Relaxed point defects in AgEr2O4 (Cmce)

Each is one defect in a periodic cell, named by the atoms that it adds and removes. Nearby atoms may have rearranged, and its site needn't be the most stable one. Unless it was free, the lattice is the bulk crystal's, which may come from another functional.

One O vacancy (Ag12Er24O47), relaxed in r2SCAN:
83
Lattice="0 0 11.3296 11.5046 0 0 -5.7523 8.5066 -5.6648" pbc="T T T"
O 0 7.533 -4.726
O -2.87 7.01 -4.254
O 2.87 7.01 -4.254
O 5.752 7.747 -3.582
Er -3.79 8.461 -2.874
Er 3.79 8.461 -2.874
Er -1.825 5.627 -2.835
Er 1.825 5.627 -2.835
Ag 5.752 5.731 -2.822
Ag 0 8.503 -2.844
O 0 6.609 -1.915
O 5.752 3.836 -1.846
O -2.872 4.316 -1.405
O 2.872 4.316 -1.405
O -2.834 7.139 -1.425
O 2.834 7.139 -1.425
O 0 3.809 -0.992
O 5.752 6.646 -0.942
Er -1.834 2.836 0.007
Er 1.834 2.836 0.007
Ag 5.752 2.839 0.013
Ag 0 5.695 -0.033
Er 3.915 5.673 0.007
Er 7.589 5.673 0.007
Ag 0 0.001 0.079
O 0 7.568 0.932
O 0 1.898 0.987
O 5.752 4.719 0.986
O 2.92 1.336 1.401
O 8.585 1.336 1.401
O 2.891 4.173 1.419
O 8.613 4.173 1.419
O -2.86 7.016 1.404
O 2.86 7.016 1.404
O 0 4.775 1.798
O 5.752 1.892 1.909
O 5.752 7.505 1.938
Er 3.905 2.836 2.842
Er 7.6 2.836 2.842
Er -1.821 5.652 2.807
Er 1.821 5.652 2.807
Er -3.931 8.488 2.825
Er 3.931 8.488 2.825
Ag 0 2.679 2.897
Ag 5.752 5.677 2.868
O 5.752 3.812 3.81
O 0 6.648 3.79
O 2.795 1.469 4.236
O 8.71 1.469 4.236
O -2.867 4.309 4.249
O 2.867 4.309 4.249
O -2.879 7.143 4.235
O 2.879 7.143 4.235
O 5.752 0.992 4.69
O 0 3.726 4.689
O 5.752 6.652 4.756
Ag 0 0.054 5.496
Ag 0 5.651 5.632
Er 3.899 5.654 5.643
Er 7.605 5.654 5.643
Er -1.828 8.499 5.618
Er 1.828 8.499 5.618
Er 3.903 0.006 5.674
Er 7.602 0.006 5.674
Er -1.832 2.848 5.694
Er 1.832 2.848 5.694
Ag 5.752 2.864 5.688
O 0 1.839 6.554
O 5.752 4.766 6.65
O 2.88 1.351 7.088
O 8.624 1.351 7.088
O 2.893 4.185 7.091
O 8.611 4.185 7.091
O 5.752 1.907 7.547
O 0 4.663 7.496
Ag 5.752 0.013 8.471
Ag 0 2.779 8.482
Er 3.913 2.834 8.519
Er 7.592 2.834 8.519
O 0 0.951 9.512
O 2.869 1.483 9.916
O 8.636 1.483 9.916
O 5.752 0.974 10.357
